Relaxed structures: Pm-3m TbZn(100) on Im-3m W(110)

5 cells of TbZn(100) on 9 of W(110), with [02-1] along [1-12]; the film is strained by +3.5% and −2.4% in the plane and −0.4% along its normal. The learned potential PET-MAD placed the film on the substrate, for up to three pairs of terminations. DFT then relaxed up to 6 Å on each side of the interface, with the rest of the substrate held and the rest of the film rigid, and the same atoms of each slab alone.

The interface (20 Tb, 54 W and 20 Zn atoms), relaxed in r2SCAN+rVV10:
94
Lattice="0 7.7376 0 -8.2069 0 0 0 0 38.4" pbc="T T F"
W -7.294 1.292 6.693
W -4.559 1.292 6.693
W -1.823 1.292 6.693
W -8.206 3.872 6.693
W -5.47 3.872 6.693
W -2.735 3.872 6.693
W -6.382 6.451 6.693
W -3.647 6.451 6.693
W -0.911 6.451 6.693
W -8.206 0.001 8.844
W -5.47 0.001 8.844
W -2.734 0.001 8.844
W -6.382 2.58 8.844
W -3.646 2.58 8.844
W -0.911 2.58 8.844
W -7.294 5.16 8.844
W -4.558 5.16 8.844
W -1.823 5.16 8.844
W -7.295 1.29 11.072
W -4.559 1.29 11.072
W -1.824 1.29 11.072
W -5.471 3.869 11.072
W -2.736 3.869 11.072
W 0 3.869 11.072
W -6.383 6.448 11.072
W -3.647 6.448 11.072
W -0.912 6.448 11.072
W -8.205 0.001 13.301
W -5.468 0 13.309
W -2.739 0.002 13.301
W -6.383 2.582 13.308
W -3.65 2.583 13.303
W -0.908 2.58 13.302
W -7.293 5.16 13.303
W -4.56 5.16 13.302
W -1.824 5.158 13.305
W -7.282 1.285 15.546
W -1.826 1.294 15.516
W -8.206 3.867 15.544
W -5.47 3.874 15.544
W -2.731 3.886 15.533
W -0.916 6.439 15.527
W -6.374 6.454 15.54
W -3.643 6.453 15.549
W -4.569 1.302 15.55
W -2.725 0.053 17.708
W -0.932 2.524 17.697
W -3.61 2.626 17.726
W -7.317 5.167 17.727
W -0.041 7.694 17.699
W -6.358 2.625 17.796
W -1.808 5.145 17.826
W -4.523 5.18 17.751
W -5.484 7.702 17.799
Zn -7.237 1.035 19.732
Zn -4.62 1.557 19.802
Zn -0.142 3.652 19.769
Zn -3.299 6.527 19.768
Zn -5.921 4.768 19.912
Tb -1.804 1.235 20.663
Tb -0.418 6.194 20.708
Tb -3.152 4.006 20.768
Tb -5.378 7.159 21.439
Tb -6.579 2.752 21.74
Zn -3.985 1.752 22.762
Zn -2.695 6.702 22.774
Zn -7.846 0.393 22.931
Zn -1.049 3.424 22.881
Zn -6.012 5.067 23.148
Tb -1.879 1.156 24.729
Tb -6.803 2.704 24.729
Tb -3.52 4.251 24.729
Tb -0.238 5.799 24.729
Tb -5.162 7.346 24.729
Zn -7.624 0.382 26.496
Zn -4.341 1.93 26.496
Zn -1.058 3.477 26.496
Zn -5.982 5.025 26.496
Zn -2.7 6.572 26.496
Tb -1.877 1.153 28.254
Tb -6.801 2.701 28.254
Tb -3.518 4.248 28.254
Tb -0.236 5.796 28.254
Tb -5.16 7.343 28.254
Zn -7.622 0.38 30.089
Zn -4.34 1.928 30.089
Zn -1.057 3.475 30.089
Zn -5.981 5.023 30.089
Zn -2.698 6.57 30.089
Tb -1.878 1.15 31.718
Tb -6.802 2.697 31.718
Tb -3.519 4.245 31.718
Tb -0.237 5.792 31.718
Tb -5.161 7.34 31.718

The strained slab of Pm-3m TbZn(100) alone (20 Tb and 20 Zn atoms), relaxed in r2SCAN+rVV10:
40
Lattice="0 7.7376 0 -8.2069 0 0 0 0 25.6" pbc="T T F"
Zn -7.587 0.397 6.701
Zn -4.298 1.969 6.697
Zn -1.017 3.517 6.706
Zn -5.947 5.042 6.702
Zn -2.629 6.584 6.702
Tb -1.839 1.183 8.35
Tb -5.112 7.371 8.344
Tb -6.761 2.722 8.352
Tb -3.48 4.278 8.357
Tb -0.188 5.823 8.361
Zn -7.573 0.407 10.148
Zn -4.295 1.952 10.146
Zn -1.011 3.5 10.149
Zn -5.935 5.051 10.147
Zn -2.655 6.6 10.148
Tb -1.832 1.181 11.884
Tb -6.756 2.728 11.884
Tb -3.473 4.276 11.884
Tb -0.191 5.823 11.884
Tb -5.115 7.371 11.884
Zn -7.577 0.407 13.651
Zn -4.294 1.954 13.651
Zn -1.011 3.502 13.651
Zn -5.936 5.05 13.651
Zn -2.653 6.597 13.651
Tb -1.83 1.178 15.409
Tb -6.754 2.725 15.409
Tb -3.471 4.273 15.409
Tb -0.189 5.821 15.409
Tb -5.113 7.368 15.409
Zn -7.575 0.405 17.244
Zn -4.293 1.952 17.244
Zn -1.01 3.5 17.244
Zn -5.934 5.047 17.244
Zn -2.651 6.595 17.244
Tb -1.831 1.174 18.873
Tb -6.755 2.722 18.873
Tb -3.473 4.269 18.873
Tb -0.19 5.817 18.873
Tb -5.114 7.364 18.873

The interface (20 Tb, 54 W and 20 Zn atoms), relaxed in r2SCAN+rVV10:
94
Lattice="0 7.7376 0 -8.2069 0 0 0 0 40.32" pbc="T T F"
W -7.294 1.292 7.205
W -4.559 1.292 7.205
W -1.823 1.292 7.205
W -8.206 3.872 7.205
W -5.47 3.872 7.205
W -2.735 3.872 7.205
W -6.382 6.451 7.205
W -3.647 6.451 7.205
W -0.911 6.451 7.205
W -8.206 0.001 9.356
W -5.47 0.001 9.356
W -2.734 0.001 9.356
W -6.382 2.58 9.356
W -3.646 2.58 9.356
W -0.911 2.58 9.356
W -7.294 5.16 9.356
W -4.558 5.16 9.356
W -1.823 5.16 9.356
W -7.295 1.29 11.584
W -4.559 1.29 11.584
W -1.824 1.29 11.584
W -5.471 3.869 11.584
W -2.736 3.869 11.584
W 0 3.869 11.584
W -6.383 6.448 11.584
W -3.647 6.448 11.584
W -0.912 6.448 11.584
W -5.467 0.003 13.816
W 0 0.001 13.806
W -6.379 2.581 13.815
W -3.648 2.578 13.819
W -0.915 2.579 13.813
W -7.29 5.159 13.811
W -4.559 5.161 13.819
W -1.828 5.156 13.816
W -2.738 7.735 13.817
W -7.284 1.292 16.032
W 0 3.869 16.031
W -0.921 6.447 16.034
W -4.54 1.284 16.068
W -1.839 1.294 16.052
W -5.451 3.864 16.062
W -2.761 3.875 16.06
W -6.369 6.447 16.051
W -3.659 6.452 16.069
W -0.002 0.011 18.224
W -6.403 2.514 18.176
W -0.911 2.644 18.183
W -7.291 5.101 18.217
W -1.794 5.211 18.175
W -2.705 0.015 18.296
W -5.503 7.721 18.262
W -3.633 2.591 18.382
W -4.579 5.158 18.366
Tb -0.984 1.553 20.847
Tb -5.831 3.365 20.849
Tb -4.202 0.189 20.95
Tb -2.558 4.661 20.873
Tb -7.414 6.399 20.87
Zn -6.652 0.959 22.734
Zn -3.416 2.497 22.705
Zn -0.1 3.995 22.717
Zn -4.944 5.53 22.701
Zn -1.765 7.059 22.72
Tb -4.201 0.139 24.396
Tb -0.931 1.681 24.391
Tb -5.838 3.246 24.408
Tb -2.545 4.778 24.413
Tb -7.466 6.329 24.385
Zn -6.658 0.913 26.117
Zn -3.376 2.461 26.117
Zn -0.093 4.008 26.117
Zn -5.017 5.556 26.117
Zn -1.734 7.103 26.117
Tb -4.196 0.14 27.884
Tb -0.913 1.687 27.884
Tb -5.838 3.235 27.884
Tb -2.555 4.782 27.884
Tb -7.479 6.33 27.884
Zn -6.654 0.913 29.642
Zn -3.371 2.461 29.642
Zn -0.088 4.008 29.642
Zn -5.012 5.556 29.642
Zn -1.73 7.103 29.642
Tb -4.196 0.135 31.431
Tb -0.913 1.682 31.431
Tb -5.838 3.23 31.431
Tb -2.555 4.777 31.431
Tb -7.479 6.325 31.431
Zn -6.655 0.91 33.027
Zn -3.373 2.458 33.027
Zn -0.09 4.005 33.027
Zn -5.014 5.553 33.027
Zn -1.731 7.1 33.027

The strained slab of Pm-3m TbZn(100) alone (20 Tb and 20 Zn atoms), relaxed in r2SCAN+rVV10:
40
Lattice="0 7.7376 0 -8.2069 0 0 0 0 25.6" pbc="T T F"
Tb -4.193 0.149 6.854
Tb -0.91 1.696 6.854
Tb -5.834 3.245 6.854
Tb -2.551 4.792 6.853
Tb -7.475 6.339 6.854
Zn -6.655 0.923 8.434
Zn -3.372 2.471 8.433
Zn -0.09 4.018 8.434
Zn -5.013 5.565 8.434
Zn -1.731 7.113 8.435
Tb -4.193 0.15 10.224
Tb -0.91 1.697 10.224
Tb -5.835 3.244 10.224
Tb -2.552 4.791 10.224
Tb -7.476 6.339 10.224
Zn -6.656 0.923 11.961
Zn -3.373 2.471 11.961
Zn -0.09 4.018 11.961
Zn -5.014 5.566 11.961
Zn -1.732 7.113 11.961
Tb -4.194 0.149 13.728
Tb -0.911 1.697 13.728
Tb -5.835 3.244 13.728
Tb -2.552 4.792 13.728
Tb -7.477 6.339 13.728
Zn -6.651 0.923 15.486
Zn -3.369 2.47 15.486
Zn -0.086 4.018 15.486
Zn -5.01 5.565 15.486
Zn -1.727 7.113 15.486
Tb -4.194 0.144 17.274
Tb -0.911 1.692 17.274
Tb -5.835 3.24 17.274
Tb -2.552 4.787 17.274
Tb -7.476 6.335 17.274
Zn -6.653 0.92 18.87
Zn -3.37 2.468 18.87
Zn -0.087 4.015 18.87
Zn -5.012 5.563 18.87
Zn -1.729 7.11 18.87
